Relaxed crystal structures

Cu2TeSe (P-4m2), relaxed in r2SCAN:
{"group": "P-4m2", "cell": {"a": 3.951, "c": 5.729}, "sites": [["Cu", "2g", 0, 0.5, 0.2231], ["Se", "1a", 0, 0, 0], ["Te", "1c", 0.5, 0.5, 0.5]]}

AgCuSe2 (P-4m2), relaxed in r2SCAN:
{"group": "P-4m2", "cell": {"a": 3.939, "c": 5.865}, "sites": [["Se", "2g", 0, 0.5, 0.2155], ["Cu", "1a", 0, 0, 0], ["Ag", "1c", 0.5, 0.5, 0.5]]}

Cu2SeS (P3m1), relaxed in r2SCAN:
{"group": "P3m1", "cell": {"a": 3.661, "c": 6.405}, "sites": [["Cu", "1b", "1/3", "2/3", 0], ["S", "1b", "1/3", "2/3", 0.3455], ["Cu", "1c", "2/3", "1/3", 0.4658], ["Se", "1c", "2/3", "1/3", 0.8371]]}

CuTiSe2 (P-3m1), relaxed in PBE:
{"group": "P-3m1", "cell": {"a": 3.688, "c": 6.082}, "sites": [["Ti", "1a", 0, 0, 0], ["Cu", "1b", 0, 0, 0.5], ["Se", "2d", "1/3", "2/3", 0.2533]]}

Cu2TeSe (P4mm), relaxed in r2SCAN:
{"group": "P4mm", "cell": {"a": 3.789, "c": 5.96}, "sites": [["Cu", "2c", 0.5, 0, 0], ["Se", "1a", 0, 0, 0.2496], ["Te", "1b", 0.5, 0.5, 0.7015]]}

Cu2TeSe (P4mm), relaxed in PBEsol:
{"group": "P4mm", "cell": {"a": 3.725, "c": 5.676}, "sites": [["Cu", "2c", 0.5, 0, 0], ["Se", "1a", 0, 0, 0.2678], ["Te", "1b", 0.5, 0.5, 0.683]]}

CuTeSe (P3m1), relaxed in r2SCAN:
{"group": "P3m1", "cell": {"a": 3.83, "c": 4.933}, "sites": [["Cu", "1a", 0, 0, 0], ["Se", "1b", "1/3", "2/3", 0.2496], ["Te", "1c", "2/3", "1/3", 0.7]]}

Cu2SeS (P3m1), relaxed in r2SCAN:
{"group": "P3m1", "cell": {"a": 3.733, "c": 6.424}, "sites": [["S", "1b", "1/3", "2/3", 0], ["Cu", "1c", "2/3", "1/3", 0.111], ["Cu", "1b", "1/3", "2/3", 0.3542], ["Se", "1c", "2/3", "1/3", 0.5066]]}

CuHgSe2 (P-4m2), relaxed in r2SCAN:
{"group": "P-4m2", "cell": {"a": 4.084, "c": 5.835}, "sites": [["Se", "2g", 0, 0.5, 0.2108], ["Cu", "1a", 0, 0, 0], ["Hg", "1c", 0.5, 0.5, 0.5]]}
